Relaxed structures from a DFT study of Co at the coincidence interface of Rh(111) with Ti-terminated TiN(111)

They can include metastable forms and reference structures, such as a clean host or a free molecule. Learned potentials proposed many of the starting structures, and made any amorphous part.

A slab (CoN39Rh95Ti52, net moment 14.5 μB), relaxed in r2SCAN with the first 42 atoms held:
187
Lattice="10.7495 0 0 -5.3747 9.3093 0 0 0 33.36" pbc="T T F"
N -0.822 3.368 12.535
N 2.042 4.051 12.544
N -2.903 5.515 12.544
N -0.008 6.21 12.513
N 2.861 6.926 12.535
N -2.062 8.337 12.535
N 0.837 9.066 12.544
N 9.095 0.505 12.559
N 1.25 1.18 12.559
N 4.157 1.887 12.59
N 7.029 2.67 12.59
N 4.915 4.766 12.59
N 5.756 7.637 12.559
Ti 10.742 0.004 13.714
Ti 2.906 0.68 13.732
Ti 5.868 1.401 13.734
Ti 8.7 2.19 13.732
Ti 0.792 2.842 13.739
Ti 3.639 3.526 13.734
Ti 6.594 4.394 13.734
Ti -1.244 5.057 13.727
Ti 1.609 5.716 13.727
Ti 4.495 6.453 13.732
Ti -3.324 7.202 13.739
Ti -0.388 7.858 13.727
Ti 2.509 8.586 13.739
Rh -0.04 1.537 15.825
Rh -0.008 6.21 15.833
Rh 4.056 8.519 15.825
Rh -4.039 8.576 15.825
Rh 8.003 1.464 15.874
Rh 2.625 1.646 15.874
Rh -1.332 3.81 15.857
Rh 1.386 3.95 15.861
Rh -2.662 6.133 15.861
Rh 5.472 6.212 15.874
Rh 2.733 6.264 15.857
Rh 1.253 8.548 15.861
Rh -1.425 8.557 15.857
Rh 5.28 1.582 15.988
Rh 6.731 3.795 15.988
Rh 4.089 3.945 15.988
Ti 10.741 0.004 6.5
Ti 2.886 0.721 6.505
Ti 5.779 1.438 6.508
Ti 8.673 2.152 6.504
Ti 0.819 2.868 6.503
Ti 3.713 3.585 6.508
Ti 6.606 4.3 6.508
Ti -1.249 5.016 6.503
Ti 1.646 5.734 6.503
Ti 4.54 6.449 6.504
Ti -3.317 7.165 6.503
Ti -0.423 7.883 6.503
Ti 2.473 8.599 6.503
N 4.541 0.244 7.633
N 7.434 0.962 7.633
N -0.42 1.676 7.63
N 2.475 2.389 7.633
N 5.367 3.107 7.637
N 8.26 3.824 7.633
N 0.407 4.538 7.63
N 3.3 5.255 7.633
N 6.191 5.971 7.633
N -1.664 6.688 7.63
N 1.233 7.406 7.63
N 4.125 8.121 7.63
N -3.729 8.835 7.63
Ti 9.088 0.484 8.842
Ti 1.235 1.196 8.842
Ti -0.837 3.347 8.843
Ti 2.059 4.058 8.843
Ti -2.905 5.497 8.843
Ti -0.008 6.21 8.838
Ti 2.886 6.924 8.843
Ti 5.778 7.642 8.842
Ti -2.073 8.36 8.843
Ti 0.823 9.077 8.843
Ti 4.13 1.913 8.851
Ti 7.02 2.633 8.851
Ti 4.951 4.776 8.851
N 10.742 0.004 10.096
N 2.889 0.716 10.098
N 5.783 1.44 10.106
N 8.677 2.158 10.098
N 0.825 2.866 10.093
N 3.715 3.581 10.106
N 6.603 4.301 10.106
N -1.249 5.017 10.089
N 1.646 5.733 10.089
N 4.534 6.449 10.098
N -3.321 7.162 10.093
N -0.421 7.882 10.089
N 2.472 8.604 10.093
Ti -0.411 1.68 11.343
Ti 4.117 8.126 11.343
Ti -3.729 8.825 11.343
Ti 4.551 0.238 11.36
Ti 7.446 0.971 11.36
Ti 2.477 2.375 11.359
Ti 5.367 3.107 11.387
Ti 8.26 3.836 11.36
Ti 0.413 4.539 11.352
Ti 3.289 5.249 11.361
Ti 6.177 5.977 11.359
Ti -1.665 6.681 11.351
Ti 1.229 7.411 11.352
Rh 1.329 0.796 18.114
Rh 6.672 0.759 18.147
Rh 9.391 0.765 18.113
Rh 0.009 3.122 18.119
Rh 2.682 3.153 18.148
Rh -1.328 5.418 18.137
Rh 6.751 5.412 18.147
Rh 1.34 5.462 18.146
Rh -2.689 7.741 18.119
Rh -0.032 7.752 18.137
Rh 2.659 7.769 18.118
Rh 5.386 7.762 18.115
Rh 3.983 0.774 18.154
Rh 5.369 3.107 18.19
Rh 8.081 3.075 18.153
Rh 4.04 5.473 18.155
Rh 2.666 0 20.32
Rh 5.349 0.004 20.33
Rh 8.053 0.007 20.316
Rh 10.743 0.004 20.309
Rh -1.339 2.319 20.319
Rh 1.341 2.332 20.318
Rh 4.017 2.334 20.339
Rh 6.713 2.323 20.343
Rh 8.066 4.643 20.33
Rh 0.004 4.655 20.327
Rh 2.69 4.675 20.336
Rh 5.377 4.664 20.339
Rh -1.358 6.979 20.323
Rh 1.334 6.997 20.327
Rh 4.029 7.002 20.32
Rh 6.712 6.983 20.318
Rh -0.003 1.555 22.526
Rh 2.68 1.554 22.529
Rh 5.37 1.554 22.531
Rh 8.062 1.554 22.528
Rh -1.338 3.884 22.512
Rh 1.34 3.883 22.528
Rh 4.02 3.889 22.52
Rh 6.717 3.882 22.531
Rh -2.691 6.208 22.523
Rh -0.005 6.211 22.524
Rh 2.683 6.215 22.529
Rh 5.37 6.214 22.529
Rh -4.038 8.537 22.528
Rh -1.35 8.536 22.524
Rh 1.339 8.532 22.511
Rh 4.026 8.541 22.525
Rh 1.337 0.783 24.71
Rh 4.027 0.782 24.705
Rh 6.713 0.793 24.721
Rh 9.398 0.782 24.709
Rh -0.011 3.108 24.705
Rh 2.687 3.109 24.706
Rh 5.381 3.101 24.723
Rh 8.047 3.1 24.72
Rh -1.35 5.427 24.703
Rh 1.338 5.436 24.713
Rh 4.027 5.43 24.705
Rh 6.713 5.432 24.704
Rh -2.692 7.759 24.705
Rh -0.003 7.767 24.703
Rh 2.675 7.769 24.705
Rh 5.365 7.762 24.709
Co 6.716 2.332 26.8
Rh 2.688 0.004 26.86
Rh 5.372 0.013 26.857
Rh 8.058 0.015 26.86
Rh 10.745 0.005 26.863
Rh 1.343 2.33 26.864
Rh 4.039 2.326 26.86
Rh 9.395 2.328 26.859
Rh -0.009 4.654 26.859
Rh 2.694 4.655 26.86
Rh 5.38 4.654 26.859
Rh 8.051 4.653 26.858
Rh -1.347 6.986 26.86
Rh 1.34 6.997 26.859
Rh 4.027 6.987 26.864
Rh 6.714 6.982 26.86

A slab (CoN39Rh96Ti52, net moment 11.2 μB), relaxed in r2SCAN with the first 42 atoms held:
188
Lattice="10.7495 0 0 -5.3747 9.3093 0 0 0 33.36" pbc="T T F"
N -0.822 3.368 12.535
N 2.042 4.051 12.544
N -2.903 5.515 12.544
N -0.008 6.21 12.513
N 2.861 6.926 12.535
N -2.062 8.337 12.535
N 0.837 9.066 12.544
N 9.095 0.505 12.559
N 1.25 1.18 12.559
N 4.157 1.887 12.59
N 7.029 2.67 12.59
N 4.915 4.766 12.59
N 5.756 7.637 12.559
Ti 10.742 0.004 13.714
Ti 2.906 0.68 13.732
Ti 5.868 1.401 13.734
Ti 8.7 2.19 13.732
Ti 0.792 2.842 13.739
Ti 3.639 3.526 13.734
Ti 6.594 4.394 13.734
Ti -1.244 5.057 13.727
Ti 1.609 5.716 13.727
Ti 4.495 6.453 13.732
Ti -3.324 7.202 13.739
Ti -0.388 7.858 13.727
Ti 2.509 8.586 13.739
Rh -0.04 1.537 15.825
Rh -0.008 6.21 15.833
Rh 4.056 8.519 15.825
Rh -4.039 8.576 15.825
Rh 8.003 1.464 15.874
Rh 2.625 1.646 15.874
Rh -1.332 3.81 15.857
Rh 1.386 3.95 15.861
Rh -2.662 6.133 15.861
Rh 5.472 6.212 15.874
Rh 2.733 6.264 15.857
Rh 1.253 8.548 15.861
Rh -1.425 8.557 15.857
Rh 5.28 1.582 15.988
Rh 6.731 3.795 15.988
Rh 4.089 3.945 15.988
Co -0.006 6.209 4.713
Ti 10.74 0.004 6.487
Ti 2.889 0.715 6.501
Ti 5.776 1.425 6.506
Ti 8.677 2.158 6.501
Ti 0.812 2.888 6.489
Ti 3.704 3.594 6.506
Ti 6.619 4.303 6.506
Ti -1.22 5.042 6.508
Ti 1.61 5.746 6.509
Ti 4.533 6.45 6.501
Ti -3.297 7.161 6.489
Ti -0.415 7.844 6.509
Ti 2.459 8.583 6.489
N 4.535 0.254 7.635
N 7.437 0.959 7.622
N -0.418 1.675 7.62
N 2.471 2.389 7.622
N 5.367 3.108 7.625
N 8.254 3.814 7.635
N 3.311 5.254 7.635
N 6.192 5.974 7.622
N 4.125 8.123 7.621
N -3.731 8.833 7.62
N 0.407 4.537 7.652
N -1.665 6.688 7.651
N 1.234 7.407 7.651
Ti 9.086 0.482 8.832
Ti 1.234 1.199 8.832
Ti 4.127 1.919 8.847
Ti 7.017 2.628 8.847
Ti -0.845 3.341 8.844
Ti 2.068 4.058 8.845
Ti 4.957 4.776 8.847
Ti -2.91 5.489 8.845
Ti 2.896 6.92 8.844
Ti 5.781 7.641 8.832
Ti -2.074 8.371 8.844
Ti 0.818 9.085 8.845
Ti -0.008 6.211 8.87
N 10.742 0.004 10.091
N 2.887 0.72 10.097
N 5.781 1.442 10.107
N 8.675 2.154 10.097
N 0.824 2.866 10.09
N 3.717 3.582 10.107
N 6.602 4.299 10.107
N -1.252 5.013 10.095
N 1.651 5.732 10.095
N 4.539 6.45 10.097
N -3.321 7.162 10.09
N -0.423 7.887 10.095
N 2.473 8.604 10.09
Ti -0.411 1.68 11.34
Ti 4.117 8.127 11.34
Ti -3.73 8.825 11.34
Ti 4.552 0.237 11.358
Ti 7.448 0.97 11.357
Ti 2.475 2.374 11.357
Ti 5.367 3.107 11.384
Ti 8.261 3.837 11.358
Ti 0.413 4.538 11.352
Ti 3.288 5.248 11.359
Ti 6.177 5.978 11.357
Ti -1.666 6.683 11.353
Ti 1.23 7.411 11.353
Rh 1.329 0.796 18.114
Rh 6.672 0.759 18.148
Rh 9.39 0.765 18.114
Rh 0.009 3.123 18.119
Rh 2.682 3.153 18.148
Rh -1.328 5.418 18.137
Rh 6.751 5.411 18.149
Rh 1.34 5.462 18.137
Rh -2.689 7.741 18.119
Rh -0.032 7.752 18.137
Rh 2.66 7.769 18.119
Rh 5.386 7.762 18.114
Rh 3.984 0.775 18.155
Rh 5.368 3.108 18.191
Rh 8.081 3.075 18.154
Rh 4.04 5.473 18.155
Rh 2.666 0 20.321
Rh 5.35 0.003 20.332
Rh 8.053 0.007 20.318
Rh 10.743 0.005 20.309
Rh -1.338 2.321 20.32
Rh 1.341 2.333 20.318
Rh 4.016 2.336 20.34
Rh 6.713 2.322 20.34
Rh 8.067 4.644 20.332
Rh 0.004 4.656 20.323
Rh 2.689 4.676 20.331
Rh 5.376 4.664 20.34
Rh -1.357 6.979 20.323
Rh 1.335 6.997 20.323
Rh 4.029 7.002 20.32
Rh 6.712 6.983 20.319
Rh -0.002 1.554 22.526
Rh 2.679 1.553 22.529
Rh 5.369 1.554 22.532
Rh 8.063 1.553 22.529
Rh -1.343 3.881 22.524
Rh 1.341 3.884 22.523
Rh 4.026 3.886 22.532
Rh 6.718 3.883 22.532
Rh -2.691 6.21 22.524
Rh -0.004 6.211 22.52
Rh 2.683 6.216 22.524
Rh 5.371 6.216 22.529
Rh -4.038 8.537 22.526
Rh -1.352 8.536 22.524
Rh 1.339 8.538 22.523
Rh 4.028 8.541 22.526
Rh 1.337 0.779 24.71
Rh 4.023 0.78 24.706
Rh 6.713 0.78 24.705
Rh 9.401 0.78 24.71
Rh -0.004 3.107 24.705
Rh 2.681 3.108 24.705
Rh 5.369 3.108 24.707
Rh 8.058 3.107 24.706
Rh -1.349 5.434 24.703
Rh 1.338 5.437 24.703
Rh 4.025 5.437 24.706
Rh 6.713 5.436 24.706
Rh -2.695 7.761 24.706
Rh -0.008 7.762 24.703
Rh 2.681 7.765 24.706
Rh 5.368 7.764 24.71
Rh -0.002 0.005 26.864
Rh 2.686 0.003 26.862
Rh 5.372 0.004 26.859
Rh 8.059 0.006 26.862
Rh -1.344 2.333 26.862
Rh 1.344 2.332 26.862
Rh 4.03 2.331 26.861
Rh 6.717 2.333 26.861
Rh -2.689 4.659 26.859
Rh 0 4.66 26.858
Rh 2.686 4.66 26.859
Rh 5.372 4.659 26.861
Rh -4.034 6.985 26.862
Rh -1.346 6.985 26.858
Rh 1.341 6.987 26.858
Rh 4.028 6.987 26.862
